Relaxed structures: Pn-3m Cu2O(111) on P42/nmc HgI2(001)

3 cells of Cu2O(111) on 5 of HgI2(001), with [10-1] along [110]; the film is strained by +3.8% and −0.1% in the plane and −3.2% along its normal. The learned potential PET-MAD placed the film on the substrate, for up to three pairs of terminations. DFT then relaxed up to 6 Å on each side of the interface, with the rest of the substrate held and the rest of the film rigid, and the same atoms of each slab alone.

The interface (108 Cu, 20 Hg, 40 I and 54 O atoms), relaxed in r2SCAN+rVV10:
222
Lattice="4.4026 4.4026 0 -13.2078 8.8052 0 0 0 57.6" pbc="T T F"
I -6.59 4.402 6.648
I -2.187 4.402 6.648
I 2.215 4.402 6.648
I -10.993 8.805 6.648
I -6.59 8.805 6.648
Hg -4.388 4.395 8.42
Hg 0.015 4.395 8.42
Hg -13.193 8.798 8.42
Hg -8.79 8.798 8.42
Hg -4.388 8.798 8.42
I 0.012 2.2 10.185
I -8.793 6.602 10.185
I -4.391 6.602 10.185
I 0.012 6.602 10.185
I -8.793 11.005 10.185
I -6.604 4.403 12.832
I -2.201 4.403 12.832
I 2.201 4.403 12.832
I -11.006 8.805 12.832
I -6.604 8.805 12.832
Hg -2.201 2.201 14.602
Hg 2.201 2.201 14.602
Hg -6.604 6.604 14.602
Hg -2.201 6.604 14.602
Hg -6.604 11.007 14.602
I 0 2.201 16.372
I -8.805 6.604 16.372
I -4.403 6.604 16.372
I 0 6.604 16.372
I -8.805 11.007 16.372
I -6.604 4.403 19.117
I -2.201 4.403 19.117
I 2.201 4.403 19.117
I -11.006 8.805 19.117
I -6.604 8.805 19.117
Hg 0 0 20.887
Hg -4.403 4.403 20.887
Hg 0 4.403 20.887
Hg -8.805 8.805 20.887
Hg -4.403 8.805 20.887
I 0 2.201 22.658
I -8.805 6.604 22.658
I -4.403 6.604 22.658
I 0 6.604 22.658
I -8.805 11.007 22.658
I -2.348 4.38 24.987
I 2.411 4.446 25.161
I -6.71 4.969 25.789
I -10.928 8.632 26.131
Hg -1.894 6.826 26.26
I -6.496 8.757 26.651
Hg -2.383 2.419 26.92
Hg 1.597 2.603 26.981
I -0.188 5.971 28.323
Hg -10.791 8.296 28.816
I -0.361 2.108 28.901
Hg -5.541 7.659 28.872
I -3.761 5.291 29.062
I -9.371 11.311 29.165
I -8.571 6.322 29.343
O -11.078 8.699 30.971
O -5.282 7.425 31.098
O 0.82 5.963 31.206
Cu -3.194 5.145 31.452
Cu -10.053 11.847 31.471
Cu 1.036 1.253 31.619
Cu -1.929 2.053 31.728
Cu -8.571 6.455 31.745
Cu -0.457 7.148 31.745
Cu -3.587 7.864 31.73
Cu 0.363 4.297 31.751
Cu -5.778 5.739 31.756
Cu -6.503 8.579 31.796
Cu -9.489 9.211 31.793
Cu -7.22 11.53 31.773
O -0.185 2.56 32.107
O -1.834 8.362 32.068
O -7.781 9.82 32.188
O -2.671 4.918 33.249
O 3.094 3.461 33.304
O -8.658 6.386 33.597
Cu -0.268 2.52 33.941
Cu -3.197 3.263 33.9
Cu 1.897 4.732 33.924
Cu -1.017 5.47 33.877
Cu -3.921 6.116 33.893
Cu -1.797 8.331 33.911
Cu -10.641 10.6 33.912
Cu -8.449 12.78 33.901
Cu -6.919 6.85 34.023
Cu -9.93 7.648 34.007
Cu -4.724 9.054 34.014
Cu -7.7 9.819 34.005
O 0.661 5.99 34.49
O -5.192 7.329 34.475
O -11.18 8.919 34.477
O -0.299 2.466 35.776
O -1.765 8.336 35.755
O -7.636 9.804 35.821
Cu -0.807 0.774 36.299
Cu 1.391 2.978 36.3
Cu -1.545 3.711 36.301
Cu -4.479 4.446 36.3
Cu -7.415 5.179 36.301
Cu 0.658 5.913 36.302
Cu -2.274 6.645 36.299
Cu -5.212 7.38 36.302
Cu -8.145 8.112 36.299
Cu -11.082 8.848 36.302
Cu -5.946 10.316 36.3
Cu -8.883 11.049 36.301
O 3.081 3.489 36.836
O -2.789 4.957 36.836
O -8.659 6.424 36.836
O 0.679 5.891 38.135
O -5.191 7.358 38.135
O -11.061 8.826 38.135
Cu 0.901 1.265 38.67
Cu -2.033 2 38.669
Cu 3.104 3.467 38.67
Cu 0.172 4.199 38.668
Cu -2.766 4.935 38.67
Cu -5.699 5.666 38.668
Cu -8.636 6.402 38.67
Cu -0.567 7.135 38.67
Cu -3.5 7.87 38.669
Cu -6.437 8.603 38.67
Cu -9.37 9.338 38.669
Cu -7.166 11.536 38.668
O -0.343 2.511 39.205
O -1.81 8.381 39.205
O -7.681 9.848 39.205
O 3.125 3.445 40.504
O -2.745 4.912 40.504
O -8.615 6.38 40.504
Cu -0.32 2.489 41.038
Cu -3.253 3.22 41.036
Cu 1.879 4.689 41.038
Cu -1.055 5.424 41.037
Cu -3.991 6.157 41.038
Cu -6.925 6.892 41.037
Cu -9.861 7.625 41.038
Cu -1.788 8.359 41.038
Cu -4.72 9.09 41.036
Cu -7.658 9.826 41.038
Cu -10.59 10.558 41.036
Cu -8.392 12.762 41.037
O 0.635 5.935 41.573
O -5.235 7.403 41.573
O -11.105 8.87 41.573
O -0.299 2.467 42.872
O -1.766 8.337 42.872
O -7.637 9.804 42.872
Cu -0.807 0.774 43.405
Cu 1.391 2.978 43.406
Cu -1.545 3.711 43.407
Cu -4.479 4.446 43.406
Cu -7.415 5.179 43.407
Cu 0.658 5.913 43.407
Cu -2.274 6.645 43.405
Cu -5.212 7.38 43.407
Cu -8.145 8.112 43.405
Cu -11.082 8.848 43.407
Cu -5.946 10.316 43.406
Cu -8.883 11.049 43.407
O 3.081 3.489 43.942
O -2.789 4.957 43.942
O -8.659 6.424 43.942
O 0.679 5.891 45.241
O -5.191 7.358 45.241
O -11.061 8.826 45.241
Cu 0.901 1.265 45.775
Cu -2.033 2 45.774
Cu 3.104 3.467 45.775
Cu 0.172 4.199 45.773
Cu -2.766 4.935 45.775
Cu -5.699 5.666 45.773
Cu -8.636 6.402 45.775
Cu -0.567 7.135 45.775
Cu -3.5 7.87 45.774
Cu -6.437 8.603 45.775
Cu -9.37 9.338 45.774
Cu -7.166 11.536 45.773
O -0.343 2.511 46.31
O -1.81 8.381 46.31
O -7.681 9.848 46.31
O 3.137 3.412 47.581
O -2.733 4.879 47.581
O -8.603 6.347 47.581
Cu -1.02 5.463 47.954
Cu -6.89 6.93 47.954
Cu -8.358 12.8 47.954
Cu -0.4 2.252 48.145
Cu -3.211 3.178 48.114
Cu 1.899 4.685 48.059
Cu -3.971 6.152 48.059
Cu -9.841 7.62 48.059
Cu -1.867 8.122 48.145
Cu -4.678 9.048 48.114
Cu -7.737 9.59 48.145
Cu -10.548 10.515 48.114
O 0.655 5.908 48.621
O -5.215 7.376 48.621
O -11.085 8.843 48.621
O -0.425 1.963 49.986
O -1.892 7.833 49.986
O -7.762 9.3 49.986
Cu 0.115 4.809 50.088
Cu -5.755 6.277 50.088
Cu -7.222 12.147 50.088
Cu 1.285 2.601 50.351
Cu -1.688 3.256 50.406
Cu -4.585 4.068 50.351
Cu 3.54 4.604 50.384
Cu -2.331 6.072 50.384
Cu -8.201 7.54 50.384
Cu -3.155 9.126 50.406
Cu -6.053 9.938 50.351
Cu -9.025 10.593 50.406
O 2.947 2.99 50.957
O -2.923 4.458 50.957
O -8.793 5.925 50.957

The strained slab of Pn-3m Cu2O(111) alone (108 Cu and 54 O atoms), relaxed in r2SCAN+rVV10:
162
Lattice="4.4026 4.4026 0 -13.2078 8.8052 0 0 0 33.6" pbc="T T F"
O 0.298 5.857 6.865
O -5.799 7.138 6.864
O -10.977 9.241 6.862
Cu 0.86 1.469 7.448
Cu -2.429 1.854 7.449
Cu -0.159 4.19 7.402
Cu -6.286 5.483 7.405
Cu -6.68 8.615 7.445
Cu -9.315 9.72 7.396
Cu -0.936 7.048 7.453
Cu -4.116 7.489 7.472
Cu -6.945 11.961 7.46
Cu 2.13 3.58 7.677
Cu -8.772 7.389 7.698
O -0.687 2.449 7.79
Cu -4.046 4.748 7.799
O -2.393 8.143 7.808
O -7.563 10.222 7.787
O 3.265 3.567 9.195
O -2.754 4.906 9.189
O -8.784 6.216 9.199
Cu -0.5 2.456 9.647
Cu -7.613 10.02 9.645
Cu -1.082 5.419 9.732
Cu -2.073 8.235 9.652
Cu -12.682 8.523 9.7
Cu -4.942 8.955 9.7
Cu -3.243 3.23 9.789
Cu -7.101 6.69 9.794
Cu -10.427 10.688 9.777
Cu 1.998 4.76 9.859
Cu -3.989 6.122 9.872
Cu -9.916 7.532 9.883
O 0.616 5.927 10.243
O -10.991 8.994 10.25
O -5.401 7.259 10.251
O -0.309 2.457 11.491
O -1.78 8.323 11.483
O -7.656 9.787 11.486
Cu -0.822 0.76 12.055
Cu 1.377 2.964 12.056
Cu -1.56 3.696 12.056
Cu -4.494 4.431 12.056
Cu -7.43 5.164 12.056
Cu 0.643 5.898 12.057
Cu -2.289 6.63 12.055
Cu -5.227 7.366 12.057
Cu -8.159 8.097 12.055
Cu -11.097 8.833 12.057
Cu -5.961 10.301 12.056
Cu -8.898 11.034 12.056
O 3.067 3.474 12.592
O -2.804 4.942 12.592
O -8.674 6.409 12.592
O 0.665 5.876 13.89
O -5.205 7.343 13.89
O -11.076 8.811 13.89
Cu 0.886 1.25 14.425
Cu -2.048 1.985 14.424
Cu 3.089 3.452 14.425
Cu 0.157 4.184 14.423
Cu -2.781 4.92 14.425
Cu -5.713 5.651 14.423
Cu -8.651 6.387 14.425
Cu -0.582 7.12 14.425
Cu -3.515 7.855 14.424
Cu -6.452 8.588 14.425
Cu -9.385 9.323 14.424
Cu -7.181 11.521 14.423
O -0.358 2.496 14.96
O -1.825 8.366 14.96
O -7.695 9.834 14.96
O 3.111 3.43 16.259
O -2.76 4.898 16.259
O -8.63 6.365 16.259
Cu -0.335 2.474 16.794
Cu -3.267 3.205 16.791
Cu 1.864 4.675 16.793
Cu -1.069 5.409 16.792
Cu -4.006 6.142 16.793
Cu -6.939 6.877 16.792
Cu -9.876 7.61 16.793
Cu -1.803 8.344 16.794
Cu -4.735 9.075 16.791
Cu -7.673 9.811 16.794
Cu -10.605 10.543 16.791
Cu -8.407 12.747 16.792
O 0.621 5.92 17.329
O -5.25 7.388 17.329
O -11.12 8.855 17.329
O -0.314 2.452 18.627
O -1.781 8.322 18.627
O -7.651 9.789 18.627
Cu -0.822 0.76 19.16
Cu 1.377 2.964 19.161
Cu -1.56 3.696 19.162
Cu -4.494 4.431 19.161
Cu -7.43 5.164 19.162
Cu 0.643 5.898 19.162
Cu -2.289 6.63 19.16
Cu -5.227 7.366 19.162
Cu -8.159 8.097 19.16
Cu -11.097 8.833 19.162
Cu -5.961 10.301 19.161
Cu -8.898 11.034 19.162
O 3.067 3.474 19.697
O -2.804 4.942 19.697
O -8.674 6.409 19.697
O 0.665 5.876 20.996
O -5.205 7.343 20.996
O -11.076 8.811 20.996
Cu 0.886 1.25 21.53
Cu -2.048 1.985 21.529
Cu 3.089 3.452 21.53
Cu 0.157 4.184 21.528
Cu -2.781 4.92 21.53
Cu -5.713 5.651 21.528
Cu -8.651 6.387 21.53
Cu -0.582 7.12 21.53
Cu -3.515 7.855 21.529
Cu -6.452 8.588 21.53
Cu -9.385 9.323 21.529
Cu -7.181 11.521 21.528
O -0.358 2.496 22.066
O -1.825 8.366 22.066
O -7.695 9.834 22.066
O 3.122 3.397 23.336
O -2.748 4.864 23.336
O -8.618 6.332 23.336
Cu -1.035 5.448 23.709
Cu -6.905 6.915 23.709
Cu -8.373 12.785 23.709
Cu 1.885 4.67 23.814
Cu -3.985 6.138 23.814
Cu -9.856 7.605 23.814
Cu -0.414 2.237 23.9
Cu -3.225 3.163 23.869
Cu -1.882 8.107 23.9
Cu -4.693 9.033 23.869
Cu -7.752 9.575 23.9
Cu -10.563 10.501 23.869
O 0.64 5.893 24.377
O -5.23 7.361 24.377
O -11.1 8.829 24.377
O -0.439 1.948 25.741
O -1.907 7.818 25.741
O -7.777 9.285 25.741
Cu 0.1 4.794 25.843
Cu -5.77 6.262 25.843
Cu -7.237 12.132 25.843
Cu 1.27 2.586 26.107
Cu -4.6 4.053 26.107
Cu 3.525 4.59 26.139
Cu -2.345 6.057 26.139
Cu -8.216 7.525 26.139
Cu -6.068 9.924 26.107
Cu -1.702 3.241 26.161
Cu -3.17 9.111 26.161
Cu -9.04 10.579 26.161
O 2.932 2.975 26.712
O -2.938 4.443 26.712
O -8.808 5.91 26.712
